Relaxed structures: amorphous SiO2/HfO2 with an oxide layer of 75% Yb and 25% B

Each slab has the added oxide between SiO2 below and HfO2 above. Learned potentials melted, quenched and relaxed it. DFT then relaxed only its middle, for up to 12 steps.

A slab (B2Hf24O108Si24Yb6), relaxed in r2SCAN:
164
Lattice="10.5 0 0 0 10.5 0 0 0 29" pbc="T T F"
O 7.79 6.24 5.307
O 10.41 6.859 5.298
O 4.939 6.402 5.359
O 6.233 4.165 5.533
O 9.533 4.225 5.638
O 2.525 7.428 5.682
O 0.733 9.463 5.669
O 2.498 0.951 5.848
O 7.831 2.153 5.929
Si 6.339 5.727 5.863
Si 9.263 5.832 5.89
O 10.414 1.648 5.954
Si 0.988 7.881 6.018
O 5.089 1.95 6.091
Si 1.001 0.464 6.295
Si 6.422 2.822 6.4
Si 9.294 2.764 6.363
Si 3.802 6.824 6.474
Si 3.625 1.691 6.759
O 2.949 3.075 7.246
O 4.55 7.909 7.44
O 3.467 5.588 7.508
O 6.349 5.993 7.469
O 9.305 6.053 7.514
O 0.857 7.606 7.62
O 0.977 0.293 7.901
O 1.061 4.887 7.857
O 7.126 8.416 7.944
O 3.947 0.714 7.993
O 9.174 3.035 7.987
O 6.599 3.22 7.987
Si 2.572 4.368 8.12
Si 5.906 7.375 8.175
Si 0.24 6.236 8.25
O 9.079 9.995 8.633
O 6.504 0.295 8.738
Si 7.905 3.385 8.964
Si 7.565 9.588 8.963
Si 0.086 10.249 9.169
Si 5.014 0.831 9.254
O 8.033 4.846 9.646
O 2.997 4.352 9.667
O 0.171 6.37 9.836
O 5.564 7.132 9.764
O 5.209 2.33 9.907
O 0.603 8.936 9.961
O 7.792 2.386 10.234
O 10.432 0.877 10.301
O 7.297 9.029 10.482
O 4.462 0.134 10.688
O 2.515 7.357 10.743
Si 0.859 7.531 10.741
Si 6.393 2.641 11.007
Yb 3.695 5.656 11.046
Si 6.421 7.78 11.054
Si 7.8 5.095 11.245
O 1.453 2.535 11.461
O 6.352 4.213 11.494
O 7.44 6.634 11.52
Si 0.729 1.087 11.683
O 1.803 10.466 12.03
Yb 3.214 8.946 12.124
Si 4.721 0.968 12.187
O 6.247 1.536 12.165
O 9.007 4.7 12.163
O 0.357 7.276 12.229
O 5.312 8.017 12.173
O 3.871 2.329 12.451
O 2.488 4.686 12.497
Si 2.441 3.072 12.617
O 10.226 1.333 12.956
Yb 0.111 5.467 13.285
O 4.519 10.334 13.268
O 3.034 7.747 13.75
O 1.763 2.632 14.055
Si 0.207 2.183 14.251
O 9.837 3.568 14.469
Yb 5.517 8.804 14.537
O 8.933 6.583 14.76
O 6.634 7.078 15.139
O 0.859 6.161 15.316
B 7.627 6.22 15.263
O 6.801 2.246 15.434
O 10.238 1.449 15.611
Hf 2.491 7.628 15.588
O 0.262 8.607 15.61
O 6.658 10.351 15.655
Si 10.121 7.142 15.771
O 3.894 9.051 15.832
Hf 8.584 2.884 15.949
B 6.289 1.127 16.019
O 7.553 4.995 15.963
O 3.495 6.012 16.098
Yb 0.239 10.379 17.135
O 5.58 1.112 17.261
O 9.754 6.679 17.302
O 8.458 1.408 17.367
O 2.079 0.919 17.453
O 1.935 8.694 17.521
O 1.844 3.664 17.611
O 5.366 3.656 17.565
Hf 3.618 4.806 17.613
O 9.038 3.89 17.703
O 8.908 9.221 17.692
Yb 3.707 10.053 17.707
O 5.681 8.979 17.801
Hf 6.884 4.949 17.952
Hf 7.23 10.257 17.974
Hf 0.373 5.033 18.226
O 5.12 6.011 18.376
O 2.21 6 18.451
O 7.462 6.571 18.939
O 0.087 1.238 19.018
Hf 1.97 2.16 19.032
Hf 9.088 7.792 19.138
Hf 5.356 2.312 19.163
Hf 8.937 2.328 19.183
Hf 5.652 7.701 19.248
O 3.791 1.111 19.327
Hf 1.808 7.752 19.268
O 7.128 1.165 19.452
O 3.7 3.669 19.584
O 7.157 3.751 19.568
O 0.083 6.439 19.603
O 3.719 8.602 19.585
O 0.179 3.689 19.68
O 0.23 8.986 19.663
O 7.31 8.967 19.704
O 1.962 2.517 21.295
O 5.46 2.516 21.295
O 8.961 2.517 21.296
O 1.959 7.767 21.296
O 5.462 7.767 21.298
O 8.961 7.767 21.298
O 1.965 5.042 21.488
O 5.461 5.042 21.491
O 8.962 5.04 21.495
O 1.962 10.292 21.491
O 5.464 10.291 21.491
O 8.961 10.291 21.495
Hf 0.213 3.928 21.779
Hf 3.712 3.928 21.78
Hf 7.21 3.928 21.78
Hf 0.212 9.177 21.783
Hf 3.712 9.179 21.78
Hf 7.211 9.178 21.785
Hf 1.963 1.264 22.878
Hf 5.463 1.263 22.878
Hf 8.962 1.263 22.88
Hf 1.963 6.512 22.878
Hf 5.461 6.513 22.881
Hf 8.963 6.513 22.881
O 0.212 2.554 23.249
O 0.212 0.115 23.305
O 3.713 0.116 23.305
O 7.211 0.115 23.309
O 3.712 2.556 23.251
O 7.208 2.555 23.25
O 0.215 5.363 23.304
O 3.713 5.365 23.307
O 7.21 5.366 23.305
O 0.212 7.802 23.253
O 3.708 7.806 23.25
O 7.211 7.805 23.256

A slab (B2Hf24O108Si24Yb6), relaxed in r2SCAN:
164
Lattice="10.5 0 0 0 10.5 0 0 0 29" pbc="T T F"
O 7.074 5.351 5.309
O 8.519 3.264 5.38
O 4.987 6.878 5.469
O 9.658 9.838 5.5
O 0.181 1.954 5.648
O 5.812 2.971 5.747
O 0.359 4.674 5.661
O 2.232 6.563 5.739
O 10.15 7.222 5.672
O 7.643 7.976 5.75
O 3.707 4.437 5.784
Si 7.146 3.866 5.978
Si 6.57 6.749 5.959
Si 9.993 3.36 6.072
Si 3.713 6.039 6.132
Si 0.732 6.16 6.24
Si 9.18 8.419 6.176
Si 0.029 0.477 6.3
O 3.584 1.677 6.392
Si 4.358 3.107 6.481
O 1.559 10.446 6.508
Si 2.772 0.63 7.351
O 6.54 6.491 7.548
O 7.267 3.893 7.602
O 9.779 0.637 7.745
O 9.819 3.483 7.683
O 3.912 6.239 7.736
O 9.44 8.628 7.795
O 0.684 6.24 7.87
O 3.672 9.899 7.952
O 4.418 3.445 8.051
O 2.139 1.494 8.579
Si 8.556 4.02 8.557
Si 5.299 6.483 8.56
Si 9.726 9.904 8.821
O 8.817 5.601 8.88
O 6.217 9.893 8.953
Si 4.664 9.423 9.13
Si 10.298 6.188 9.271
O 4.856 7.84 9.319
Si 4.403 4.15 9.48
O 0.695 9.938 9.499
O 5.555 5.288 9.601
O 2.991 4.865 9.746
Si 1.301 0.903 9.906
O 8.339 3.119 9.88
O 8.611 10.21 9.887
Si 7.173 9.601 10.228
O 0.1 1.893 10.315
O 0.579 5.213 10.315
O 9.91 7.462 10.251
O 4.184 10.056 10.515
O 4.654 3.111 10.683
O 7.389 8.057 10.665
Si 9.294 2.487 11.03
Si 2.013 4.994 11.027
O 2.089 0.637 11.299
Si 8.756 7.533 11.444
O 6.634 10.462 11.494
O 2.228 3.502 11.764
Si 3.528 0.144 11.85
O 8.491 1.405 11.944
Si 3.769 3.076 12.045
O 9.704 3.666 12.055
O 8.463 6.041 12.055
O 2.489 6.057 12.127
B 7.351 0.761 12.327
O 4.12 1.55 12.511
O 9.07 8.572 12.629
Si 8.665 4.647 12.854
O 3.755 9.625 13.067
O 7.408 3.749 13.266
O 4.364 3.991 13.257
O 6.949 0.764 13.647
Yb 3.43 5.844 13.966
Yb 5.851 2.638 14.226
O 9.46 4.877 14.276
Yb 8.709 9.713 14.356
Hf 4.857 9.926 14.701
O 5.126 6.838 14.783
O 1.353 5.884 15.048
O 9.695 0.869 15.088
O 6.69 8.985 15.222
O 4.728 1.184 15.29
Yb 9.17 2.817 15.352
O 7.797 6.623 15.356
Hf 9.764 6.419 15.547
O 9.993 8.387 15.55
B 1.635 4.674 15.621
Si 6.398 7.369 15.595
O 3.006 4.336 15.689
O 7.036 3.07 15.937
O 3.681 8.996 15.963
O 0.641 3.814 16.076
O 6.23 7.531 17.252
Yb 0.032 9.577 17.259
O 9.518 5.703 17.417
O 8.576 0.062 17.463
O 1.895 0.266 17.529
O 5.436 5.138 17.54
O 9.011 3.128 17.6
Hf 3.623 4.176 17.644
O 1.942 5.456 17.741
Hf 6.885 3.683 17.786
Hf 3.375 9.4 17.799
O 5.415 10.128 17.86
O 4.951 2.667 18.007
Hf 0.312 4.061 18.122
Hf 7.29 9.181 18.104
O 1.602 8.258 18.173
O 2.201 2.965 18.258
O 9.163 8.222 18.27
Hf 5.55 6.533 19.047
O 3.937 7.764 18.99
Yb 8.912 1.414 19.139
Hf 5.482 1.118 19.19
Hf 1.706 1.289 19.246
Hf 8.843 6.556 19.195
Hf 2.15 6.697 19.215
O 7.046 2.418 19.287
O 7.284 5.18 19.415
O 0.155 2.631 19.521
O 0.169 0.005 19.601
O 3.582 0.273 19.619
O 3.761 5.251 19.59
O 7.097 7.719 19.58
O 0.195 5.542 19.674
O 7.162 10.429 19.712
O 1.932 1.186 21.304
O 5.437 1.183 21.303
O 8.935 1.186 21.307
O 1.931 6.437 21.305
O 5.436 6.433 21.3
O 8.938 6.434 21.301
O 1.935 3.907 21.5
O 5.435 3.906 21.494
O 8.936 3.906 21.502
O 1.934 9.159 21.502
O 5.436 9.155 21.497
O 8.934 9.157 21.497
Hf 0.186 5.022 21.789
Hf 3.685 5.021 21.785
Hf 7.186 5.02 21.783
Hf 0.183 10.273 21.789
Hf 3.686 10.271 21.786
Hf 7.185 10.273 21.787
Hf 1.935 2.434 22.889
Hf 5.435 2.435 22.886
Hf 8.934 2.435 22.893
Hf 1.934 7.685 22.89
Hf 5.436 7.683 22.886
Hf 8.934 7.684 22.887
O 0.185 1.14 23.264
O 3.684 1.138 23.258
O 7.185 1.14 23.263
O 0.185 3.583 23.316
O 3.686 3.58 23.312
O 7.181 3.583 23.314
O 0.183 6.39 23.263
O 3.687 6.387 23.259
O 7.186 6.389 23.256
O 0.182 8.832 23.314
O 3.686 8.83 23.313
O 7.184 8.831 23.314

A slab (B2Hf24O108Si24Yb6), relaxed in r2SCAN:
164
Lattice="10.5 0 0 0 10.5 0 0 0 29" pbc="T T F"
O 1.726 0.815 5.314
O 8.563 4.352 5.368
O 8.873 7.211 5.448
O 9.904 9.843 5.436
O 4.494 1.259 5.513
O 7.326 1.817 5.638
O 9.898 2.016 5.673
O 2.766 3.223 5.696
O 5.592 3.574 5.92
Si 0.227 0.651 5.976
Si 2.967 1.622 6.007
Si 8.208 5.837 6.024
O 6.58 5.995 5.977
Si 8.563 2.838 6.054
Si 5.797 2.002 6.181
O 1.761 5.754 6.2
Si 9.53 8.482 6.263
Si 2.728 4.519 6.649
Si 5.654 4.928 6.785
O 0.451 7.987 6.817
O 4.114 5.325 6.911
Si 1.43 6.865 7.351
O 8.553 8.902 7.476
O 0.432 0.506 7.592
O 2.876 1.287 7.601
O 8.64 5.703 7.595
O 8.455 3.114 7.667
O 5.712 1.647 7.752
O 2.737 7.598 7.982
O 2.188 3.916 8.065
O 6.353 4.644 8.231
Si 7.969 4.474 8.442
Si 1.719 0.686 8.576
O 0.811 6.047 8.603
O 6.681 10.021 8.894
Si 8.082 9.222 8.974
O 1.861 9.665 9.117
Si 6.182 1.052 9.165
Si 1.559 4.758 9.292
Si 2.869 8.443 9.327
O 4.346 9.024 9.537
O 9.302 9.902 9.832
O 8.407 4.64 9.937
O 1.654 1.461 9.998
O 7.277 1.94 9.955
O 7.588 8.049 10.046
O 4.961 0.938 10.225
O 0.45 4.021 10.183
O 2.756 5.128 10.308
O 2.562 7.649 10.696
Si 4.542 9.998 10.835
Si 9.569 4.189 10.954
Si 9.78 9.443 11.32
O 10.156 7.878 11.383
Si 1.824 0.806 11.511
Si 7.515 2.429 11.507
Si 2.689 6.249 11.473
O 9.129 2.779 11.57
Si 7.057 8.325 11.574
O 3.139 10.29 11.601
O 5.717 9.257 11.687
O 0.465 10.394 11.819
O 6.643 3.682 11.939
O 9.449 5.361 12.092
O 8.277 9.441 12.226
O 1.36 6.121 12.368
O 3.94 6.033 12.459
Si 10.348 6.697 12.494
O 7.089 7.089 12.525
O 7.337 1.233 12.556
O 2.012 1.938 12.604
Yb 7.28 5.102 13.244
Si 7.793 0.08 13.566
B 4.148 6.003 13.825
O 10.055 7.158 13.972
O 5.41 5.599 14.273
O 9.12 0.128 14.403
Yb 2.312 2.718 14.473
O 8.412 3.858 14.519
O 6.489 10.286 14.463
O 1.2 4.523 14.823
O 3.307 6.451 14.808
O 0.613 1.988 15.364
Yb 1.009 6.669 15.434
Hf 10.011 3.759 15.569
O 3.743 1.685 15.751
Hf 5.188 0.272 15.94
Yb 5.227 7.07 15.903
O 4.443 8.993 15.896
Yb 0.125 10.467 15.869
O 1.356 8.729 15.982
O 9.647 5.599 16.401
O 6.587 0.558 17.436
O 6.652 6.532 17.412
O 9.519 3.242 17.522
O 1.582 0.365 17.623
O 4.072 6.871 17.641
Yb 2.835 8.84 17.56
O 9.446 0.177 17.651
O 1.712 3.592 17.738
O 4.22 3.668 17.728
O 1.499 6.674 17.651
O 4.106 0.153 17.771
O 7.085 3.547 17.833
Hf 8.295 5.316 17.875
Hf 3.048 1.902 17.974
Hf 8.233 1.744 18.129
Hf 2.985 5.237 18.208
O 8.966 7.324 18.356
Hf 0.371 0.117 19.228
Hf 5.542 0.122 19.229
Hf 0.35 3.48 19.242
Hf 5.645 3.618 19.242
Hf 5.631 6.985 19.19
B 8.579 8.361 19.165
O 9.781 5.199 19.3
Hf 0.368 7.038 19.276
O 4.76 8.775 19.313
O 4.49 1.874 19.465
O 1.685 8.774 19.524
O 9.697 1.809 19.59
O 4.484 5.326 19.602
O 7.293 8.645 19.561
O 7.015 1.711 19.733
O 1.778 1.818 19.683
O 7.044 5.354 19.708
O 9.691 8.938 19.719
O 1.744 5.301 19.774
O 0.634 0.048 21.345
O 0.637 3.548 21.343
O 5.886 3.548 21.35
O 0.635 7.05 21.345
O 5.884 7.051 21.35
O 5.883 0.049 21.351
O 3.162 0.05 21.544
O 8.411 0.05 21.547
O 3.165 3.549 21.543
O 8.414 3.55 21.547
O 3.163 7.049 21.544
O 8.412 7.052 21.548
Hf 2.051 1.8 21.828
Hf 7.3 1.8 21.835
Hf 2.052 5.298 21.828
Hf 7.302 5.3 21.834
Hf 2.05 8.799 21.828
Hf 7.298 8.801 21.837
Hf 4.634 0.049 22.935
Hf 9.887 0.049 22.931
Hf 4.637 3.548 22.934
Hf 9.889 3.549 22.931
Hf 4.635 7.048 22.934
Hf 9.888 7.05 22.931
O 0.682 1.8 23.299
O 5.931 1.799 23.307
O 0.683 5.297 23.299
O 5.932 5.299 23.304
O 0.683 8.8 23.302
O 5.93 8.799 23.309
O 3.49 1.8 23.357
O 8.742 1.8 23.36
O 3.491 5.299 23.358
O 8.744 5.302 23.359
O 3.49 8.799 23.356
O 8.743 8.801 23.36

A slab (B2Hf24O108Si24Yb6), relaxed in r2SCAN:
164
Lattice="10.5 0 0 0 10.5 0 0 0 29" pbc="T T F"
O 9.453 1.031 5.31
O 2.692 1.472 5.322
O 0.976 9.902 5.302
O 3.265 4.152 5.545
O 9.105 8.671 5.509
O 3.424 9.337 5.495
O 4.354 6.725 5.568
O 8.498 3.562 5.691
Si 9.963 10.041 5.821
O 0.69 3.065 5.94
Si 2.359 10.477 5.917
O 5.934 4.643 5.98
O 8.193 6.123 6.035
Si 9.647 2.476 6.105
Si 2.338 2.895 6.072
Si 4.397 5.188 6.183
Si 4.208 8.184 6.315
Si 7.524 4.675 6.42
Si 8.807 7.499 6.642
O 5.645 8.907 6.594
O 9.979 10.101 7.444
O 2.252 0.192 7.549
O 10.143 7.243 7.505
O 2.799 2.696 7.629
O 9.347 2.107 7.668
O 3.351 7.867 7.668
O 7.769 8.031 7.749
O 7.481 0.161 7.795
O 3.961 5.355 7.751
Si 6.704 9.219 7.779
O 7.533 4.379 8.006
Si 9.003 0.622 8.225
Si 2.952 1.328 8.494
Si 3.072 6.487 8.504
O 1.5 6.109 8.637
O 4.458 0.77 8.757
Si 0.153 6.892 8.987
O 5.844 9.039 9.133
Si 7.041 4.14 9.565
O 9.084 0.741 9.833
O 5.509 4.55 9.811
O 0.223 8.289 9.768
Si 4.803 10.051 9.813
O 2.405 1.769 9.977
O 7.311 2.593 9.976
O 10.007 5.816 9.986
O 3.761 6.57 9.955
O 3.36 9.383 10.225
Si 8.635 2.008 10.747
O 9.751 3.229 10.732
O 7.815 4.99 10.737
Si 4.392 5.28 10.706
O 3.142 4.27 10.866
Si 9.402 4.796 11.051
O 5.547 -0.001 11.172
Si 2.959 2.707 11.21
B 3.144 8.56 11.313
Si 0.359 8.701 11.33
O 0.284 10.274 11.541
O 4.399 2.173 11.721
O 1.898 8.24 11.778
O 4.232 8.111 11.983
O 4.949 5.838 12.135
O 8.379 1.709 12.324
O 9.819 7.958 12.298
Si 4.781 0.724 12.4
O 1.839 2.619 12.385
O 9.843 5.057 12.618
B 4.866 7.126 12.609
O 3.438 0.047 12.928
Yb 1.461 0.577 12.921
O 5.855 0.709 13.644
Yb 9.236 6.81 13.828
O 5.488 7.503 13.767
Yb 0.614 3.662 13.862
O 0.14 1.653 14.143
Hf 8.657 1.636 14.265
O 4.262 2.643 14.421
O 7.332 5.786 14.554
Si 5.437 1.654 14.906
Si 6.426 7.08 14.966
O 7.698 8.139 15.108
O 9.004 10.357 15.068
O 6.908 2.347 15.19
O 9.243 3.457 15.218
O 10.412 6.976 15.523
O 1.509 3.737 15.711
Yb 7.378 4.308 16.018
Si 8.076 9.465 16.014
Yb 3.366 2.91 16.235
O 4.676 1.033 16.26
O 5.631 6.93 16.335
O 6.766 10.228 16.448
O 5.213 3.982 16.591
Yb 10.47 3.481 17.215
O 9.161 5.258 17.386
Hf 10.428 6.924 17.434
O 8.949 9.044 17.374
O 9.273 1.599 17.672
O 1.363 1.598 17.784
O 1.256 5.474 17.867
O 1.049 8.775 17.919
Hf 5.557 0.217 17.965
Hf 10.46 0.053 18.136
O 6.631 1.955 18.109
O 6.812 5.237 18.068
Hf 5.452 6.861 18.301
O 3.917 2.487 18.416
O 6.169 8.746 18.361
Hf 5.506 3.644 18.497
O 3.575 7.426 18.61
O 3.72 10.397 18.96
O 4.377 5.174 19.149
O 9.169 7.154 19.195
Hf 2.483 1.69 19.441
Hf 8.158 1.838 19.438
O 9.311 3.555 19.384
Hf 8.29 5.282 19.43
Hf 2.453 8.821 19.391
Hf 2.443 5.463 19.451
Hf 7.885 8.789 19.466
O 9.19 10.444 19.639
O 1.285 0.053 19.915
O 6.702 0.138 19.897
O 1.745 3.571 19.913
O 6.852 3.586 20.042
O 6.736 6.982 19.983
O 1.453 7.102 20.045
O 2.684 1.82 21.592
O 7.935 1.82 21.593
O 2.684 5.314 21.59
O 7.933 5.316 21.595
O 2.682 8.819 21.587
O 7.931 8.818 21.592
O 0.156 1.823 21.788
O 5.406 1.815 21.781
O 0.154 5.318 21.786
O 5.405 5.312 21.786
O 0.154 8.819 21.788
O 5.404 8.814 21.784
Hf 1.27 0.07 22.074
Hf 6.521 0.065 22.074
Hf 1.273 3.571 22.076
Hf 6.524 3.564 22.074
Hf 1.268 7.068 22.071
Hf 6.519 7.064 22.075
Hf 3.938 1.814 23.175
Hf 9.187 1.819 23.179
Hf 3.935 5.312 23.175
Hf 9.186 5.317 23.178
Hf 3.933 8.813 23.172
Hf 9.183 8.817 23.178
O 2.64 0.065 23.547
O 7.889 0.068 23.55
O 2.639 7.069 23.543
O 7.888 7.071 23.55
O 5.082 0.064 23.597
O 10.331 0.069 23.599
O 2.643 3.568 23.551
O 5.085 3.561 23.6
O 7.892 3.568 23.551
O 10.335 3.571 23.604
O 5.08 7.062 23.599
O 10.331 7.067 23.6

A slab (B2Hf24O108Si24Yb6), relaxed in r2SCAN:
164
Lattice="10.5 0 0 0 10.5 0 0 0 29" pbc="T T F"
O 9.097 1.572 5.367
O 8.231 4.339 5.455
O 7.171 6.848 5.457
O 8.261 9.441 5.512
O 0.413 10.182 5.756
Si 9.341 0.075 6.018
O 5.529 4.785 6.127
Si 7.1 5.345 6.137
Si 7.196 8.347 6.144
O 3.192 10.084 6.107
Si 8.939 3.014 6.158
O 5.653 8.899 6.162
O 5.599 0.946 6.341
O 2.897 3.779 6.58
O 10.487 3.394 6.669
Si 4.717 10.113 6.727
Si 1.708 10.411 6.739
O 1.726 1.472 7.178
O 7.702 2.66 7.182
Si 1.526 3.075 7.243
Si 4.393 4.19 7.185
Si 6.295 1.896 7.479
O 9.164 0.213 7.635
O 7.541 5.536 7.696
O 7.702 8.119 7.674
O 5.116 2.912 7.881
O 1.435 9.415 7.996
O 4.487 10.1 8.336
O 4.138 5.215 8.418
Si 7.386 6.855 8.64
O 6.744 0.899 8.67
O 1.603 3.578 8.776
Si 8.28 0.438 8.956
O 5.848 6.997 9.139
O 9.012 1.856 9.335
Si 1.676 9.245 9.594
Si 4.721 5.949 9.716
O 8.395 6.726 9.871
Si 4.378 10.216 9.927
O 1.144 7.769 9.996
O 3.199 9.138 10.204
O 1.203 0.153 10.291
Si 1.131 3.822 10.316
O 8.551 10.036 10.296
O 3.72 1.106 10.465
O 10.029 3.859 10.562
O 3.607 6.698 10.578
Si 8.968 2.674 10.691
O 5.335 4.767 10.66
O 5.739 9.865 10.684
O 7.458 3.217 10.905
O 1.592 5.249 10.861
Si 2.016 6.792 10.999
Si 2.248 1.079 11.206
O 1.721 2.61 11.22
Si 8.27 6.878 11.477
Si 6.495 4.253 11.625
O 9.343 1.593 11.848
O 7.239 8.065 11.811
Si 8.905 0.017 11.859
O 7.356 5.583 12.055
Si 6.328 9.359 12.111
O 9.588 6.835 12.269
O 1.87 7.421 12.468
O 2.301 0.438 12.689
O 9.997 9.728 12.71
O 7.443 10.462 12.698
O 6.086 3.735 13.107
O 5.184 9.156 13.165
Yb 3.188 8.684 13.604
O 8.983 4.136 14.023
Yb 0.091 7.576 13.965
Yb 0.659 0.456 14.079
O 3.651 3.43 14.156
Yb 7.453 5.434 14.246
O 9.196 1.549 14.546
Si 5.191 3.511 14.521
O 3.115 6.579 14.58
O 8.305 7.264 14.69
O 1.464 9.163 14.679
O 0.81 2.748 14.922
Si 9.684 3.063 14.937
Yb 7.487 0.631 15.223
O 5.809 2.188 15.293
Yb 2.264 4.45 15.337
O 5.647 4.912 15.332
B 8.216 8.45 15.307
O 9.421 9.156 15.347
O 0.444 5.773 15.393
B 3.584 7.143 15.702
O 4.159 8.387 15.716
O 7.045 9.072 15.686
O 9.241 3.335 16.533
O 3.488 6.429 16.889
O 4.07 0.347 17.137
O 9.145 0.493 17.125
O 3.867 3.722 17.062
O 1.187 0.35 17.204
O 6.537 0.483 17.205
O 9.144 7.341 17.224
Hf 5.361 9.171 17.215
O 1.203 3.895 17.307
Hf 0.051 5.8 17.345
O 1.158 7.505 17.343
O 6.455 3.735 17.435
O 6.189 7.175 17.354
Hf 10.345 9.124 17.413
Hf 5.161 2.059 17.527
Hf 5.231 5.37 17.528
Hf 0.022 2.037 17.564
Hf 2.651 0.211 18.647
O 9.016 5.344 18.631
O 3.808 8.854 18.579
Hf 2.602 7.246 18.741
Hf 7.753 7.293 18.692
Hf 7.888 0.353 18.758
Hf 2.627 3.799 18.765
Hf 7.864 3.765 18.8
O 9.019 9.122 18.915
O 3.735 2.04 18.97
O 9.076 2.142 18.986
O 3.841 5.476 19.056
O 6.506 9.112 19.051
O 6.481 1.991 19.214
O 1.257 2.068 19.177
O 6.547 5.529 19.221
O 1.247 5.617 19.154
O 1.299 9.127 19.192
O 2.404 0.305 20.828
O 7.656 0.313 20.835
O 2.406 3.809 20.829
O 7.656 3.803 20.835
O 2.405 7.307 20.833
O 7.655 7.307 20.834
O 5.128 0.309 21.024
O 10.377 0.307 21.024
O 5.128 3.807 21.028
O 10.378 3.809 21.026
O 5.129 7.307 21.029
O 10.377 7.308 21.027
Hf 0.992 2.058 21.31
Hf 6.245 2.058 21.32
Hf 0.993 5.559 21.316
Hf 6.242 5.556 21.318
Hf 0.993 9.058 21.314
Hf 6.243 9.059 21.315
Hf 3.656 0.306 22.413
Hf 8.908 0.307 22.418
Hf 3.656 3.805 22.416
Hf 8.908 3.806 22.419
Hf 3.657 7.306 22.417
Hf 8.907 7.307 22.418
O 2.362 2.058 22.783
O 4.803 2.055 22.842
O 7.613 2.061 22.798
O 10.056 2.056 22.839
O 2.362 5.558 22.791
O 4.804 5.556 22.842
O 7.613 5.559 22.791
O 10.055 5.557 22.842
O 2.362 9.062 22.788
O 4.803 9.057 22.839
O 7.613 9.061 22.788
O 10.055 9.058 22.842

A slab (B2Hf24O108Si24Yb6), relaxed in r2SCAN:
164
Lattice="10.5 0 0 0 10.5 0 0 0 29" pbc="T T F"
O 8.393 4.509 5.129
O 8.244 7.063 5.119
O 7.973 9.884 5.204
O 0.347 5.81 5.34
O 7.394 2.097 5.471
O 5.726 4.216 5.604
O 3.001 4.612 5.633
Si 9.213 5.822 5.655
O 9.852 1.128 5.807
Si 7.237 3.66 5.908
Si 8.248 0.815 5.98
Si 8.273 8.459 5.96
O 0.649 3.451 6.051
Si 1.443 4.853 6.143
O 4.195 2.248 6.24
Si 4.308 3.884 6.327
O 9.821 8.393 6.397
Si 0.405 1.994 6.687
O 1.873 1.411 6.938
O 1.326 9.439 7.207
Si 3.43 1.327 7.328
O 9.158 5.789 7.282
O 7.431 8.527 7.376
O 3.8 10.243 7.432
O 7.784 0.582 7.533
O 7.485 3.846 7.52
O 1.698 5.361 7.674
Si 0.031 8.687 7.8
O 4.382 4.26 7.931
O 3.086 7.684 7.994
O 10.147 2.132 8.083
Si 2.68 9.255 8.055
Si 8.338 4.94 8.378
Si 7.905 9.722 8.414
Si 1.965 6.646 8.613
O 0.535 7.417 8.67
O 9.495 9.501 8.744
O 3.798 1.893 8.8
Si 4.391 3.314 9.278
O 9.364 4.199 9.379
O 7.381 5.778 9.355
Si 9.768 2.658 9.522
O 2.624 9.729 9.653
O 6.926 9.746 9.669
O 2.2 6.272 10.136
O 8.649 1.668 10.27
O 5.621 2.782 10.268
O 3.558 4.194 10.336
O 0.363 2.408 10.719
Si 7.08 5.991 10.928
Si 6.4 9.049 11.024
O 6.96 7.564 11.128
O 4.774 9.106 11.06
Si 3.416 10.034 11.064
O 3.96 1.044 11.348
O 5.705 5.335 11.36
Si 9.693 1.494 11.526
Si 5.075 2.162 11.708
Si 4.261 4.755 11.71
Si 1.878 6.032 11.712
O 10.347 0.065 11.841
O 8.268 5.448 11.9
O 1.331 4.556 12.146
O 0.951 7.172 12.271
O 2.355 9.766 12.287
O 7.172 9.751 12.278
O 3.403 5.947 12.369
O 4.415 3.389 12.585
O 6.229 1.596 12.681
O 9.349 2.336 12.855
Si 1.028 10.435 12.983
B 8.338 5.006 13.207
Si 6.415 0.147 13.396
Hf 0.423 3.42 13.403
O 1.418 1.444 13.566
O 9.609 5.003 13.783
Yb 10.126 7.394 13.793
O 5.033 9.947 13.755
O 7.255 4.787 13.993
O 0.298 9.51 14.107
O 7.317 0.299 14.762
O 8.325 7.28 15.087
Yb 4.185 8.83 15.232
O 0.987 3.466 15.341
O 0.748 7.302 15.456
Yb 2.512 1.66 15.588
Hf 7.338 5.708 15.74
O 5.836 7.162 15.67
O 2.672 10.123 15.696
O 3.551 6.65 15.825
O 4.84 2.301 15.924
O 8.347 2.852 15.975
B 4.818 6.261 16.024
Hf 6.765 1.683 16.23
Yb 7.623 8.981 16.202
Yb 0.748 9.394 16.291
O 5.36 5.044 16.434
O 0.52 1.119 16.62
O 5.504 9.774 16.584
Hf 10.143 2.825 16.82
Yb 1.684 6.233 16.885
O 9.459 8.851 17.345
O 7.588 0.416 17.561
Hf 4.563 3.448 17.6
O 8.061 5.399 17.577
O 2.883 2.214 17.695
O 0.327 4.63 17.79
O 1.802 8.192 17.792
O 3.166 4.987 17.957
O 6.32 2.533 18.144
O 7.139 8.18 18.144
Hf 5.566 9.354 18.522
O 9.111 2.79 18.709
O 4.398 7.844 18.836
Hf 9.266 4.888 18.982
O 3.867 10.435 19.076
Hf 8.833 8.379 19.171
Hf 7.759 1.316 19.326
Hf 2.712 8.699 19.431
Hf 2.766 1.534 19.555
O 4.194 3.295 19.632
O 9.945 6.689 19.58
O 9.129 10.412 19.688
Hf 2.636 4.807 19.806
O 1.444 10.47 19.821
O 1.482 3.177 20.073
O 6.364 10.307 20.097
O 2.135 6.891 20.207
O 7.388 7.651 20.768
O 9.164 4.509 21.087
O 9.759 8.621 21.102
Hf 10.444 0.081 21.35
O 4.019 5.051 21.276
O 4.037 1.672 21.435
O 6.65 1.67 21.385
O 9.357 1.774 21.413
O 6.547 5.116 21.394
O 4.087 8.521 21.4
O 1.265 5.144 21.618
Hf 0.596 7.14 21.601
Hf 5.527 3.398 21.771
Hf 5.633 6.931 21.801
O 1.337 1.485 21.943
Hf 0.195 3.342 21.878
Hf 5.434 0.11 22.114
O 1.359 9.089 22.148
Hf 8.208 8.353 22.473
O 6.232 8.879 22.603
Hf 8.119 5.045 22.797
O 9.512 6.777 22.809
Hf 7.987 1.731 22.949
Hf 2.813 5.147 22.921
O 8.947 10.252 22.912
Hf 2.912 1.867 23.082
Hf 3.053 8.493 23.058
O 4.16 3.468 23.311
O 6.881 3.483 23.279
O 7.082 6.718 23.299
O 4.238 6.759 23.32
O 9.356 3.401 23.431
O 1.783 6.902 23.362
O 1.682 3.477 23.483
O 3.614 10.448 23.506
O 6.371 0.788 23.689
